Relaxed structures from a DFT study of a C dangling bond (backed by three Si) near the interface of SiO2 on the polar faces of 4H-SiC

They can include metastable forms and reference structures, such as a clean host or a free molecule. Learned potentials proposed many of the starting structures, and made any amorphous part.

A reaction's end (C91H9O63Si120, charge +1), relaxed in r2SCAN:
283
Lattice="11.0972 0 0 -0.4268 11.089 0 -0.8096 0.6209 25.9901" pbc="T T T"
C 4.065 4.627 0.501
C 4.934 1.629 0.646
C 3.177 7.616 0.621
C 7.968 1.036 0.727
C 0.976 5.295 0.719
C 6.166 6.856 0.686
C 8.303 9.028 0.658
C 10.855 0.108 0.766
C 1.892 2.377 0.754
C 10.018 3.05 0.782
C 7.04 3.884 0.766
C 9.191 6.066 0.804
C 0.195 8.281 0.79
C 5.315 9.809 0.766
C 2.326 10.55 0.75
Si 3.631 2.894 1.24
Si 2.759 5.843 1.17
Si 6.6 2.172 1.343
Si 5.743 5.12 1.291
Si 7.862 7.308 1.344
Si 4.884 8.078 1.328
Si 1.907 8.807 1.344
Si 7.039 10.324 1.263
Si 1.485 0.661 1.388
Si 0.613 3.576 1.385
Si 8.74 4.317 1.388
Si -0.217 6.577 1.434
Si 10.003 9.485 1.375
Si 4.045 11.036 1.361
Si 9.628 1.373 1.501
C 2.755 5.836 3.12
C 6.602 2.145 3.226
C 3.626 2.893 3.16
C 5.734 5.106 3.187
C 7.882 7.319 3.219
C 4.884 8.066 3.207
C 1.912 8.798 3.225
C 10.006 9.516 3.245
C 7.044 10.303 3.175
C 4.042 11.028 3.234
C 1.475 0.662 3.255
C 9.609 1.384 3.326
C 0.625 3.604 3.257
C 8.741 4.354 3.255
C -0.215 6.567 3.282
Si 5.316 3.382 3.842
Si 2.347 4.12 3.824
Si 4.454 6.335 3.822
Si 6.596 8.565 3.834
Si 6.178 0.424 3.857
Si 3.194 1.173 3.859
Si 0.217 1.892 3.922
Si 8.303 2.63 3.891
Si 10.451 4.839 3.892
Si 7.443 5.591 3.852
Si 1.503 7.065 3.852
Si 9.588 7.798 3.886
Si 3.614 9.3 3.865
Si 0.627 10.019 3.88
Si 8.732 10.746 3.896
C 6.177 0.411 5.747
C 5.319 3.376 5.739
C 2.348 4.12 5.731
C 7.447 5.593 5.739
C 4.459 6.338 5.723
C 1.498 7.068 5.744
C 6.595 8.561 5.729
C 3.19 1.167 5.756
C 0.206 1.892 5.791
C 8.302 2.627 5.766
C 10.448 4.845 5.766
C 9.589 7.803 5.764
C 3.613 9.298 5.755
C 0.626 10.024 5.769
C 8.729 10.75 5.772
Si 1.487 0.663 6.406
Si 9.584 1.391 6.389
Si 6.591 2.133 6.38
Si 3.619 2.888 6.389
Si 0.645 3.624 6.385
Si 8.733 4.358 6.375
Si 5.735 5.107 6.363
Si 2.768 5.839 6.385
Si -0.211 6.574 6.375
Si 7.869 7.324 6.365
Si 4.89 8.062 6.373
Si 1.913 8.793 6.392
Si 10.015 9.527 6.401
Si 7.02 10.273 6.397
Si 4.043 11.02 6.392
C 8.735 4.355 8.249
C 5.731 5.109 8.244
C -0.209 6.579 8.248
C 7.866 7.33 8.238
C 1.484 0.667 8.292
C 9.581 1.388 8.258
C 6.586 2.124 8.26
C 3.618 2.883 8.285
C 0.648 3.625 8.26
C 2.764 5.839 8.28
C 4.891 8.061 8.266
C 1.911 8.794 8.279
C 10.015 9.533 8.282
C 7.019 10.277 8.286
C 4.04 11.018 8.286
Si 6.996 3.856 8.844
Si 9.166 6.112 8.834
Si 7.878 0.915 8.921
Si 4.887 1.649 8.944
Si 1.914 2.398 8.929
Si 10.043 3.104 8.856
Si 4.038 4.606 8.923
Si 1.057 5.344 8.916
Si 6.168 6.829 8.895
Si 3.193 7.563 8.922
Si 0.202 8.299 8.908
Si 8.301 9.043 8.909
Si 5.313 9.781 8.927
Si 2.336 10.52 8.921
Si -0.66 11.264 8.914
C 10.053 3.093 10.717
C 6.987 3.846 10.695
C 9.164 6.117 10.682
C 7.881 0.92 10.831
C 1.91 2.407 10.834
C 4.041 4.607 10.83
C 1.054 5.341 10.824
C 6.168 6.828 10.793
C 3.195 7.566 10.828
C 0.196 8.294 10.797
C 8.299 9.043 10.803
C 5.312 9.781 10.831
C 2.33 10.521 10.808
C -0.665 11.272 10.804
C 4.883 1.647 10.873
Si 8.734 4.353 11.115
Si 1.475 0.673 11.418
Si 5.773 5.09 11.402
Si -0.255 6.559 11.408
Si 7.884 7.297 11.4
Si 1.899 8.797 11.43
Si 10.016 9.541 11.407
Si 9.589 1.423 11.461
Si 6.608 2.161 11.461
Si 3.604 2.899 11.508
Si 0.606 3.62 11.463
Si 2.767 5.842 11.464
Si 4.903 8.058 11.476
Si 7.023 10.277 11.45
Si 4.024 10.995 11.489
C 8.739 4.337 12.839
C 1.479 0.675 13.275
C 5.816 5.078 13.285
C -0.284 6.531 13.31
C 7.901 7.269 13.298
C 1.878 8.794 13.306
C 10.017 9.556 13.278
C 7.022 10.277 13.34
C 9.586 1.45 13.44
C 6.621 2.174 13.395
C 0.567 3.625 13.416
C 2.784 5.856 13.371
C 4.917 8.053 13.423
C 4.021 10.977 13.413
C 3.585 2.918 13.471
Si 7.637 5.436 13.815
Si 8.357 2.876 13.896
Si 10.197 4.791 13.865
Si 4.554 6.296 13.939
Si 1.421 7.07 13.909
Si 9.597 7.812 13.862
Si 0.618 10.043 13.899
Si 8.73 10.775 13.944
Si 6.171 0.424 13.975
Si 3.165 1.145 13.973
Si 0.228 1.874 13.997
Si 5.348 3.409 13.976
Si 6.661 8.524 13.978
Si 2.248 4.192 14.052
Si 3.553 9.214 14.052
C 8.722 4.403 15.165
H 1.259 7.143 15.356
O 9.54 7.945 15.495
O 0.668 10.215 15.548
O 6.062 0.427 15.594
O 2.961 1.026 15.607
O 5.508 3.619 15.612
O 4.785 6.16 15.572
O 6.986 8.563 15.614
O 8.734 10.519 15.579
O 0.434 1.667 15.66
O 1.995 4.474 15.671
O 3.313 8.945 15.675
Si 8.486 9.006 16.142
Si 1.532 0.55 16.228
H 8.702 4.445 16.252
Si 5.181 4.909 16.536
H 10.408 1.777 17.039
Si 2.393 5.127 17.108
O 2.422 6.744 17.116
Si 3.046 8.245 17.131
Si 6.21 0.735 17.155
O 7.436 1.768 17.349
O 3.875 4.567 17.43
O 6.271 5.274 17.672
O 8.752 8.95 17.714
O 4.871 1.445 17.751
O 4.503 8.179 17.821
O 1.218 11.512 17.834
O 10.035 1.548 17.904
O 6.061 10.395 17.883
O 2.038 9.094 18.089
O 1.493 4.57 18.335
Si 8.625 2.126 18.377
O 8.706 3.741 18.577
O 8.944 6.47 18.733
Si 5.561 9.056 18.65
Si 8.375 7.977 18.94
Si 1.458 10.34 18.947
Si 4.549 2.207 19.146
O 6.765 8.053 19.053
O 2.984 2.582 19.29
Si 5.866 5.032 19.263
O 5.483 3.472 19.427
Si 8.68 5.064 19.513
Si 1.878 3.69 19.651
H 4.811 5.923 19.736
O 0.029 10.104 19.692
O 8.255 1.336 19.758
O 4.856 9.542 20.012
O 0.517 2.99 20.196
O 7.205 5.229 20.159
O 2.493 10.66 20.176
O 4.969 1.152 20.295
O 9.029 8.606 20.275
O 9.776 4.859 20.681
Si 4.046 10.757 20.67
Si 10.082 9.68 20.835
O 2.432 4.631 20.884
Si 8.665 1.154 21.289
Si -0.518 3.595 21.296
O 9.19 10.9 21.529
O 9.538 2.442 21.732
O 1.05 6.683 21.746
O -0.241 9.011 22.092
O 7.332 0.957 22.206
Si 1.652 5.23 22.174
O 4.495 10.677 22.234
O 0.407 4.205 22.504
Si 0.201 7.612 22.756
Si 5.599 11.539 23.05
O 9.956 6.796 23.195
H 8.898 10.394 23.221
O 2.52 5.51 23.513
O 5.232 1.563 23.868
O 8.814 4.471 24.098
O 1.136 7.899 24.051
O 4.088 3.686 24.209
O 6.657 8.218 24.243
O 8.739 10.374 24.213
O 9.791 2.069 24.313
O 5.075 5.962 24.302
O 3.931 8.162 24.257
O 2.381 10.092 24.319
O 6.201 10.656 24.261
O 0.006 11.232 24.324
O 2.626 1.566 24.358
Si 9.587 5.881 24.468
Si 3.666 5.161 24.605
Si 4.069 2.202 24.761
Si 5.302 7.478 24.813
Si 2.439 8.539 24.765
Si 7.253 9.618 24.835
Si 10.139 0.634 24.94
Si 1.522 11.302 24.904
Si 8.792 3.146 25.053
O 7.476 2.117 25.316
O -0.1 5.659 25.28
O 8.551 6.784 25.344
H 1.009 3.016 25.648
H 6.259 4.495 25.661
H -0.622 8.842 25.686
H 4.458 10.443 25.663

A reaction's end (C91H9O63Si120, charge +1), relaxed in HSE06:
283
Lattice="11.0972 0 0 -0.4268 11.089 0 -0.8096 0.6209 25.9901" pbc="T T T"
C 4.065 4.624 0.512
C 3.17 7.605 0.628
C 7.962 1.047 0.739
C 4.93 1.626 0.655
C 0.991 5.286 0.722
C 6.158 6.856 0.708
C 0.116 8.314 0.697
C 8.253 9.034 0.705
C 10.844 0.122 0.775
C 1.891 2.369 0.77
C 10.018 3.053 0.803
C 7.037 3.89 0.781
C 9.209 6.085 0.816
C 5.297 9.812 0.786
C 2.301 10.535 0.773
Si 3.631 2.889 1.247
Si 2.772 5.831 1.189
Si 5.739 5.122 1.304
Si 4.887 8.081 1.343
Si 7.02 10.332 1.284
Si 1.454 0.656 1.4
Si 6.595 2.174 1.361
Si 0.613 3.56 1.403
Si 8.74 4.316 1.396
Si 7.848 7.325 1.362
Si 1.966 8.797 1.38
Si 9.927 9.539 1.388
Si 4.034 11.039 1.375
Si 9.625 1.373 1.516
Si -0.202 6.498 1.492
C 2.755 5.836 3.131
C 6.594 2.15 3.241
C 3.622 2.893 3.168
C 5.73 5.107 3.199
C 7.875 7.317 3.236
C 4.876 8.068 3.22
C 1.893 8.791 3.232
C 7.031 10.312 3.195
C 4.032 11.032 3.246
C 1.467 0.664 3.268
C 9.601 1.388 3.342
C 0.622 3.606 3.271
C 8.739 4.361 3.262
C -0.208 6.58 3.303
C 9.996 9.518 3.254
Si 2.347 4.118 3.836
Si 4.454 6.335 3.834
Si 6.59 8.572 3.845
Si 6.17 0.429 3.872
Si 3.185 1.177 3.869
Si 0.209 1.892 3.935
Si 8.296 2.633 3.899
Si 5.31 3.383 3.853
Si 10.445 4.831 3.906
Si 7.436 5.592 3.863
Si 1.513 7.06 3.875
Si 9.573 7.807 3.898
Si 3.613 9.306 3.874
Si 0.612 10.028 3.889
Si 8.719 10.752 3.909
C 5.313 3.378 5.745
C 2.345 4.123 5.737
C 7.442 5.594 5.746
C 4.455 6.34 5.729
C 6.589 8.564 5.735
C 6.169 0.415 5.755
C 3.184 1.17 5.762
C 0.202 1.895 5.799
C 8.297 2.631 5.771
C 10.444 4.849 5.772
C 1.497 7.07 5.753
C 9.586 7.805 5.769
C 3.604 9.301 5.758
C 0.621 10.025 5.773
C 8.724 10.751 5.78
Si 1.482 0.666 6.411
Si 9.578 1.394 6.393
Si 6.585 2.136 6.385
Si 3.615 2.89 6.396
Si 0.643 3.626 6.39
Si 8.726 4.36 6.38
Si 5.73 5.108 6.367
Si 2.767 5.839 6.394
Si -0.215 6.577 6.38
Si 7.863 7.325 6.368
Si 4.885 8.064 6.377
Si 1.908 8.796 6.399
Si 10.01 9.53 6.407
Si 7.014 10.276 6.403
Si 4.037 11.025 6.397
C 8.732 4.357 8.249
C 5.727 5.112 8.243
C -0.211 6.582 8.246
C 7.862 7.333 8.236
C 1.48 0.669 8.292
C 9.577 1.39 8.257
C 6.581 2.125 8.259
C 3.614 2.884 8.286
C 0.646 3.628 8.258
C 2.761 5.841 8.281
C 4.886 8.064 8.264
C 1.908 8.797 8.279
C 10.012 9.535 8.282
C 7.014 10.279 8.286
C 4.035 11.02 8.286
Si 6.992 3.857 8.839
Si 9.163 6.115 8.829
Si 7.874 0.918 8.921
Si 4.883 1.651 8.946
Si 1.911 2.401 8.93
Si 10.041 3.105 8.853
Si 4.035 4.607 8.924
Si 1.054 5.346 8.917
Si 6.164 6.831 8.892
Si 3.19 7.565 8.922
Si 0.198 8.301 8.906
Si 8.296 9.046 8.908
Si 5.309 9.784 8.927
Si 2.333 10.523 8.921
Si -0.664 11.266 8.913
C 10.053 3.093 10.708
C 6.983 3.848 10.684
C 9.163 6.121 10.671
C 7.878 0.923 10.824
C 1.908 2.41 10.828
C 4.039 4.609 10.822
C 1.052 5.342 10.819
C 6.166 6.831 10.783
C 3.193 7.568 10.82
C 0.194 8.295 10.79
C 8.295 9.045 10.795
C 5.309 9.784 10.824
C 2.328 10.524 10.803
C -0.668 11.274 10.797
C 4.88 1.65 10.867
Si 8.732 4.354 11.093
Si 1.472 0.675 11.41
Si 5.772 5.093 11.391
Si -0.258 6.561 11.4
Si 7.882 7.299 11.39
Si 1.897 8.799 11.421
Si 10.014 9.542 11.397
Si 7.02 10.28 11.442
Si 9.587 1.426 11.457
Si 6.606 2.164 11.454
Si 3.601 2.901 11.504
Si 0.603 3.621 11.46
Si 2.765 5.843 11.456
Si 4.902 8.06 11.467
Si 4.022 10.998 11.483
C 8.739 4.338 12.814
C 1.475 0.678 13.263
C 5.818 5.081 13.266
C -0.285 6.531 13.296
C 7.901 7.268 13.281
C 1.878 8.795 13.291
C 10.016 9.557 13.262
C 7.019 10.28 13.326
C 9.582 1.452 13.426
C 6.621 2.178 13.38
C 0.563 3.626 13.407
C 2.784 5.858 13.356
C 4.919 8.055 13.404
C 4.019 10.979 13.402
C 3.582 2.922 13.46
Si 10.193 4.792 13.844
Si 7.638 5.435 13.791
Si 9.596 7.813 13.845
Si 8.356 2.881 13.873
Si 4.555 6.297 13.921
Si 1.421 7.071 13.894
Si 0.617 10.045 13.882
Si 8.729 10.774 13.927
Si 6.169 0.43 13.966
Si 3.161 1.147 13.961
Si 0.224 1.873 13.991
Si 5.348 3.415 13.96
Si 2.245 4.197 14.042
Si 6.665 8.526 13.96
Si 3.555 9.214 14.034
C 8.72 4.406 15.13
H 1.261 7.141 15.341
O 4.792 6.161 15.548
O 9.54 7.944 15.474
O 0.669 10.214 15.525
O 6.061 0.447 15.581
O 2.95 1.028 15.589
O 0.424 1.657 15.649
O 5.511 3.63 15.588
O 6.993 8.562 15.588
O 3.323 8.937 15.649
O 8.736 10.513 15.556
O 1.988 4.486 15.656
Si 8.489 9.004 16.123
Si 1.526 0.545 16.213
H 8.703 4.447 16.215
Si 5.181 4.913 16.516
Si 6.214 0.755 17.144
H 10.397 1.767 17.09
Si 2.396 5.137 17.091
O 2.438 6.751 17.086
Si 3.069 8.246 17.109
O 7.446 1.78 17.325
O 3.874 4.57 17.401
O 4.883 1.471 17.742
O 6.264 5.277 17.652
O 8.75 8.952 17.69
O 4.523 8.193 17.797
O 1.218 11.497 17.814
O 6.056 10.413 17.865
O 10.014 1.555 17.951
O 2.07 9.097 18.058
O 1.504 4.593 18.328
Si 8.603 2.166 18.38
O 8.71 3.787 18.509
Si 5.569 9.075 18.637
O 8.943 6.489 18.711
Si 8.382 7.995 18.932
Si 1.471 10.323 18.927
O 6.773 8.079 19.041
Si 4.547 2.225 19.139
Si 5.867 5.044 19.245
O 2.985 2.607 19.28
O 5.471 3.493 19.421
Si 8.684 5.082 19.481
Si 1.882 3.714 19.647
H 4.819 5.945 19.717
O 0.064 10.028 19.654
O 8.171 1.473 19.78
O 4.86 9.559 19.992
O 7.211 5.236 20.13
O 0.527 3.016 20.194
O 2.503 10.662 20.151
O 4.956 1.168 20.283
O 9.04 8.604 20.264
O 9.774 4.861 20.648
Si 4.05 10.77 20.656
Si 10.083 9.701 20.805
O 2.433 4.658 20.879
Si 8.672 1.175 21.275
Si -0.521 3.609 21.286
O 9.245 10.987 21.319
O 9.539 2.47 21.744
O 1.074 6.713 21.767
O -0.244 9.027 22.071
O 7.35 0.944 22.212
Si 1.655 5.25 22.17
O 4.503 10.69 22.215
O 0.402 4.238 22.489
Si 0.202 7.65 22.747
Si 5.615 11.532 23.046
O 9.988 6.796 23.219
O 2.528 5.503 23.517
O 5.222 1.564 23.85
O 1.128 7.94 24.06
O 4.111 3.696 24.238
O 8.812 4.489 24.158
O 9.774 2.053 24.339
O 5.077 5.987 24.326
O 3.938 8.179 24.281
O 6.686 8.236 24.311
O 6.148 10.644 24.282
O 2.616 1.585 24.391
O 2.389 10.117 24.356
O 8.702 10.386 24.367
O -0.01 11.217 24.378
Si 9.62 5.879 24.479
Si 3.677 5.171 24.608
Si 4.078 2.201 24.758
Si 5.32 7.507 24.83
Si 2.445 8.559 24.761
Si 7.295 9.683 24.836
Si 1.502 11.321 24.916
Si 9.619 11.645 24.9
Si 8.798 3.128 25.072
O -0.076 5.654 25.31
O 7.459 2.136 25.355
O 8.65 6.841 25.39
H 0.997 3.002 25.666
H 6.251 4.497 25.677
H 4.463 10.449 25.684
H -0.214 9.387 25.793
H 9.885 8.311 25.903

A reaction's end (C91H9O63Si120, charge +1), relaxed in HSE06:
283
Lattice="11.0972 0 0 -0.4268 11.089 0 -0.8096 0.6209 25.9901" pbc="T T T"
C 4.064 4.642 0.514
C 3.176 7.63 0.634
C 7.97 1.057 0.74
C 4.941 1.645 0.656
C 0.983 5.304 0.717
C 6.159 6.87 0.714
C 8.274 9.037 0.713
C 10.859 0.129 0.776
C 1.895 2.389 0.77
C 10.021 3.061 0.801
C 7.035 3.898 0.786
C 9.186 6.077 0.811
C 5.312 9.826 0.786
C 2.329 10.578 0.769
C 0.197 8.311 1.147
Si 3.636 2.907 1.246
Si 2.763 5.855 1.184
Si 5.739 5.136 1.305
Si 4.891 8.096 1.342
Si 7.034 10.343 1.281
Si 1.468 0.675 1.398
Si 6.601 2.185 1.362
Si 0.613 3.579 1.397
Si 8.737 4.321 1.396
Si 7.853 7.327 1.361
Si 1.972 8.851 1.361
Si 9.934 9.558 1.397
Si 4.052 11.061 1.372
Si 9.634 1.383 1.512
Si -0.235 6.525 1.466
C 2.757 5.851 3.13
C 6.6 2.161 3.244
C 3.627 2.906 3.169
C 5.733 5.12 3.201
C 7.883 7.327 3.239
C 4.886 8.081 3.221
C 7.039 10.323 3.196
C 4.043 11.046 3.247
C 1.477 0.676 3.27
C 9.609 1.398 3.341
C 0.627 3.615 3.27
C 8.741 4.366 3.266
C -0.211 6.58 3.322
C 1.902 8.809 3.26
C 10.013 9.524 3.289
Si 2.351 4.131 3.834
Si 4.457 6.348 3.834
Si 6.599 8.581 3.846
Si 6.178 0.441 3.873
Si 3.195 1.19 3.869
Si 0.218 1.903 3.935
Si 8.301 2.643 3.901
Si 5.316 3.396 3.854
Si 10.446 4.83 3.907
Si 7.441 5.601 3.865
Si 1.513 7.069 3.874
Si 9.578 7.806 3.908
Si 3.634 9.322 3.878
Si 0.628 10.046 3.904
Si 8.717 10.774 3.913
C 5.32 3.389 5.747
C 2.352 4.134 5.737
C 7.448 5.605 5.748
C 4.46 6.352 5.73
C 6.597 8.574 5.737
C 6.177 0.425 5.757
C 3.192 1.182 5.764
C 0.209 1.906 5.8
C 8.304 2.641 5.774
C 10.45 4.858 5.776
C 1.502 7.081 5.756
C 9.591 7.815 5.779
C 3.613 9.313 5.762
C 0.629 10.039 5.785
C 8.732 10.762 5.784
Si 1.491 0.681 6.417
Si 9.587 1.407 6.395
Si 6.592 2.147 6.387
Si 3.622 2.902 6.397
Si 0.652 3.637 6.391
Si 8.731 4.37 6.382
Si 5.736 5.119 6.369
Si 2.773 5.85 6.394
Si -0.208 6.586 6.384
Si 7.868 7.335 6.372
Si 4.893 8.072 6.379
Si 1.916 8.807 6.403
Si 10.017 9.541 6.412
Si 7.019 10.285 6.406
Si 4.044 11.039 6.4
C 5.733 5.123 8.244
C -0.204 6.593 8.249
C 7.869 7.344 8.239
C 1.488 0.681 8.296
C 9.584 1.401 8.259
C 6.589 2.136 8.261
C 3.621 2.896 8.287
C 0.653 3.639 8.26
C 8.739 4.368 8.251
C 2.767 5.852 8.283
C 4.894 8.075 8.266
C 1.915 8.808 8.283
C 10.019 9.546 8.286
C 7.022 10.29 8.288
C 4.042 11.031 8.288
Si 6.998 3.868 8.841
Si 9.17 6.126 8.831
Si 7.882 0.929 8.923
Si 4.89 1.663 8.947
Si 1.919 2.413 8.933
Si 10.048 3.116 8.855
Si 4.042 4.618 8.925
Si 1.061 5.356 8.919
Si 6.171 6.842 8.895
Si 3.197 7.576 8.924
Si 0.206 8.311 8.91
Si 8.303 9.057 8.911
Si 5.316 9.795 8.929
Si 2.34 10.534 8.924
Si -0.656 11.278 8.916
C 10.061 3.104 10.709
C 6.991 3.859 10.685
C 9.17 6.132 10.673
C 7.886 0.934 10.825
C 1.916 2.421 10.831
C 4.046 4.62 10.824
C 1.06 5.353 10.82
C 6.173 6.842 10.784
C 3.201 7.579 10.822
C 0.202 8.306 10.792
C 8.303 9.056 10.798
C 5.317 9.795 10.826
C 2.335 10.535 10.805
C -0.661 11.286 10.8
C 4.887 1.661 10.868
Si 8.74 4.365 11.095
Si 1.48 0.687 11.412
Si 5.779 5.104 11.392
Si -0.25 6.572 11.402
Si 7.889 7.31 11.392
Si 1.905 8.81 11.424
Si 10.021 9.554 11.399
Si 7.027 10.291 11.444
Si 9.594 1.437 11.459
Si 6.614 2.176 11.454
Si 3.608 2.913 11.505
Si 0.611 3.632 11.463
Si 2.772 5.854 11.458
Si 4.909 8.072 11.469
Si 4.03 11.009 11.485
C 8.748 4.349 12.816
C 1.483 0.689 13.264
C 5.826 5.092 13.266
C -0.277 6.542 13.297
C 7.909 7.279 13.282
C 1.885 8.807 13.293
C 10.024 9.569 13.263
C 7.027 10.291 13.328
C 9.59 1.464 13.428
C 6.629 2.189 13.379
C 0.571 3.637 13.409
C 2.792 5.87 13.357
C 4.927 8.067 13.405
C 4.027 10.991 13.403
C 3.589 2.933 13.46
Si 10.201 4.803 13.846
Si 7.646 5.446 13.792
Si 9.604 7.825 13.846
Si 8.363 2.892 13.875
Si 4.564 6.309 13.921
Si 1.429 7.082 13.896
Si 0.625 10.057 13.885
Si 8.737 10.786 13.929
Si 6.177 0.442 13.967
Si 3.168 1.158 13.963
Si 0.232 1.884 13.994
Si 5.356 3.425 13.959
Si 2.254 4.208 14.044
Si 6.673 8.537 13.963
Si 3.563 9.226 14.036
C 8.727 4.417 15.132
H 1.268 7.152 15.343
O 4.802 6.172 15.546
O 9.549 7.956 15.474
O 0.678 10.226 15.527
O 6.069 0.464 15.58
O 2.959 1.04 15.59
O 5.518 3.638 15.586
O 7.004 8.574 15.59
O 3.331 8.951 15.65
O 8.745 10.526 15.557
O 0.434 1.668 15.651
O 1.998 4.498 15.657
Si 8.499 9.017 16.125
Si 1.535 0.555 16.218
H 8.709 4.458 16.216
Si 5.192 4.923 16.513
Si 6.224 0.768 17.145
H 10.404 1.779 17.091
Si 2.407 5.149 17.092
O 2.45 6.763 17.085
Si 3.08 8.26 17.111
O 7.452 1.796 17.326
O 3.886 4.582 17.398
O 6.282 5.284 17.641
O 4.889 1.471 17.749
O 8.768 8.965 17.691
O 4.536 8.207 17.794
O 1.229 11.507 17.818
O 10.021 1.563 17.95
O 6.077 10.424 17.856
O 2.081 9.109 18.061
O 1.516 4.607 18.328
Si 8.612 2.178 18.382
O 8.723 3.799 18.508
Si 5.585 9.088 18.63
O 8.957 6.5 18.71
Si 8.397 8.006 18.931
Si 1.484 10.334 18.934
O 6.787 8.091 19.03
Si 4.558 2.234 19.142
Si 5.881 5.05 19.234
O 2.998 2.626 19.283
O 5.493 3.497 19.409
Si 8.697 5.093 19.48
Si 1.893 3.731 19.65
H 4.823 5.943 19.693
O 0.078 10.038 19.662
O 8.181 1.485 19.782
O 4.877 9.581 19.984
O 7.22 5.248 20.124
O 0.538 3.031 20.193
O 2.519 10.672 20.156
O 4.963 1.187 20.295
O 9.051 8.615 20.264
O 9.783 4.872 20.649
Si 4.066 10.785 20.661
Si -1.002 9.71 20.812
O 2.441 4.679 20.878
Si 8.686 1.187 21.276
Si -0.509 3.621 21.287
O 9.255 10.997 21.319
O 9.553 2.48 21.744
H 5.466 7.66 21.702
O 1.077 6.729 21.779
H 5.876 7.054 21.837
O -0.239 9.037 22.079
O 7.365 0.958 22.214
Si 1.662 5.267 22.174
O 4.53 10.692 22.217
O 0.414 4.247 22.489
Si 0.2 7.66 22.764
Si 5.637 11.539 23.054
O 9.986 6.8 23.219
O 2.538 5.511 23.519
O 5.237 1.567 23.855
O 8.827 4.482 24.142
O 1.129 7.945 24.075
O 4.129 3.709 24.242
O 9.768 2.043 24.341
O 5.086 5.995 24.343
O 3.937 8.186 24.29
O 6.692 8.245 24.327
O 6.184 10.656 24.288
O 2.634 1.598 24.385
O 2.401 10.13 24.355
O 8.735 10.37 24.379
O 0.01 11.25 24.366
Si 9.612 5.886 24.481
Si 3.684 5.182 24.612
Si 4.093 2.213 24.757
Si 5.322 7.52 24.834
Si 2.443 8.573 24.767
Si 7.323 9.68 24.84
Si 1.514 11.335 24.91
Si 9.641 11.639 24.899
Si 8.802 3.132 25.065
O -0.081 5.651 25.308
O 7.456 2.151 25.358
O 8.618 6.81 25.383
H 1.004 3.016 25.666
H 6.252 4.505 25.682
H 4.475 10.46 25.684
